Relaxed structures from a DFT study of these cases:
- HfI4 adsorbed on a full inhibitor layer of aniline (bound by aniline + OH* → C6H6N* + H2O; 4.2 per nm²) on amorphous HfO2 with 6.7 OH per nm²
- the reaction [C6H6N]* + HfI4 → I* + [C6H6N]HfI3 at a full inhibitor layer of aniline (bound by aniline + OH* → C6H6N* + H2O; 4.2 per nm²) on amorphous HfO2 with 6.7 OH per nm²
- the reaction O-H* + HfI4 → O-HfI3* + HI at a full inhibitor layer of aniline (bound by aniline + OH* → C6H6N* + H2O; 4.2 per nm²) on amorphous HfO2 with 6.7 OH per nm²
- HfI4 adsorbed on a full inhibitor layer of aniline (bound by aniline + OH* → C6H6N* + H2O; 4.2 per nm²), less one molecule per cell, on amorphous HfO2 with 6.7 OH per nm²
- the reaction [C6H6N]* + HfI4 → I* + [C6H6N]HfI3 at a full inhibitor layer of aniline (bound by aniline + OH* → C6H6N* + H2O; 4.2 per nm²), less one molecule per cell, on amorphous HfO2 with 6.7 OH per nm²
- the reaction O-H* + HfI4 → O-HfI3* + HI at a full inhibitor layer of aniline (bound by aniline + OH* → C6H6N* + H2O; 4.2 per nm²), less one molecule per cell, on amorphous HfO2 with 6.7 OH per nm²

They can include metastable forms and reference structures, such as a clean host or a free molecule. Learned potentials proposed many of the starting structures, and made any amorphous part.

A slab (C18H28Hf28IN3O59), relaxed in r2SCAN+rVV10 with the first 49 atoms held:
137
Lattice="11.0452 0 0 -0.3012 10.8186 0 0 0 32.5" pbc="T T F"
H 3.936 6.808 6
O 4.147 7.473 6.655
H 0.503 1.544 7.021
H 2.618 3.776 7.005
O 1.034 0.885 7.479
O 1.971 3.436 7.627
H 6.892 8.544 7.691
O 1.544 9.102 7.869
O 9.528 8.735 8.066
Hf 3.057 7.979 8.209
H 4.377 10.627 8.22
O 2.018 6.307 8.3
O 4.565 9.685 8.312
O 6.901 8.257 8.61
Hf -0.088 9.996 8.559
O 10.165 4.413 8.75
Hf 2.333 1.742 8.914
O 4.261 1.958 8.916
Hf 1.026 4.792 8.981
H 6.879 6.044 8.958
O 9.872 0.572 9.287
O 6.962 5.309 9.578
O 7.571 2.533 9.751
Hf 8.725 8.243 9.782
O 1.72 0.124 9.932
Hf 5.617 9.168 10.042
O 1.548 3.061 10.13
Hf 8.717 4.309 10.109
O 3.958 7.954 10.117
Hf 5.618 2.347 10.356
O 9.403 6.454 10.389
O 10.53 9.066 10.431
O 5.564 0.263 10.567
Hf 8.797 1.012 10.78
O 7.66 9.826 10.836
O 0.983 5.385 10.872
O 5.046 4.194 10.951
O 6.887 7.56 10.973
O 9.74 2.813 11.216
Hf 6.206 5.764 11.69
O 1.466 8.172 11.661
Hf 0.733 10.249 11.7
Hf -0.152 6.857 11.828
Hf 0.517 3.438 11.92
O 7.726 4.499 11.956
O 4.279 2.079 12.061
O 6.846 1.814 12.203
Hf 3.387 7.977 12.179
O 5.192 9.052 12.168
O 9.968 0.186 12.261
O 1.003 1.495 12.353
O 4.176 6.125 12.355
Hf 5.158 0.297 12.649
O 10.283 5.037 12.59
O 2.79 10.19 12.556
Hf 4.044 3.948 12.816
O 9.396 8.111 12.799
Hf 7.37 8.69 12.761
O 2.071 4.036 13.152
O 6.744 6.89 13.478
O 6.7 10.46 13.516
Hf 7.478 3.154 13.572
O 5.804 4.339 13.62
O 0.437 9.911 13.73
O 0.382 6.873 13.904
Hf 10.774 1.069 13.986
O -0.051 3.152 14.203
O 2.987 8.104 14.245
O 8.849 1.754 14.296
O 4.46 0.045 14.561
Hf 10.241 5.148 14.573
Hf 10.134 8.618 14.746
O 3.867 2.806 14.788
O 8.289 4.709 14.812
Hf 2.234 10.093 14.771
O 7.923 8.746 14.89
O 6.492 1.905 14.954
H 5.709 4.963 14.984
O 1.577 1.223 15.077
Hf 1.871 3.343 15.097
Hf 7.893 0.163 15.181
O 3.206 5.205 15.2
Hf 7.479 6.668 15.391
Hf 1.882 6.837 15.37
O 9.612 10.54 15.372
O 9.495 6.828 15.594
O 0.763 5.036 15.809
Hf 4.849 1.504 15.928
O 5.808 5.405 15.91
O 0.947 8.618 15.864
H 7.569 3.61 16.597
O 6.518 0.162 16.729
N 3.126 10.674 16.842
Hf 4.133 4.908 16.95
H 3.87 10.001 17.037
O 2.613 3.429 17.112
O 3.01 6.738 17.152
H 0.908 0.669 17.253
N 6.935 7.38 17.295
H 9.456 8.236 17.467
H 6.292 10.417 17.521
N 5.188 2.961 17.651
C 7.608 3.392 17.653
H 6.061 7.03 17.674
H 9.693 3.864 17.805
H 2.221 3.01 17.89
H 2.914 7.14 18.022
C 2.853 0.26 18.068
C 1.536 0.734 18.132
C 7.417 8.36 18.136
C 8.759 8.771 18.101
C 6.445 3.019 18.325
C 8.805 3.539 18.342
H 4.51 2.666 18.357
C 9.229 9.762 18.949
H 10.277 10.027 18.906
C 6.575 8.989 19.081
C 3.622 0.292 19.242
H 5.547 8.646 19.169
H 4.34 10.737 19.217
C 1.041 1.289 19.308
H 0.018 1.652 19.326
C 6.523 2.747 19.694
C 8.868 3.307 19.712
I 4.41 5.625 19.731
C 7.058 9.979 19.929
C 8.387 10.385 19.863
H 5.624 2.46 20.23
H 9.793 3.459 20.255
C 3.113 0.828 20.418
C 7.72 2.897 20.378
H 9.061 0.34 20.52
C 1.825 1.352 20.456
H 6.389 10.435 20.65
H 3.732 0.844 21.308
H 1.434 1.785 21.368
H 7.748 2.71 21.445
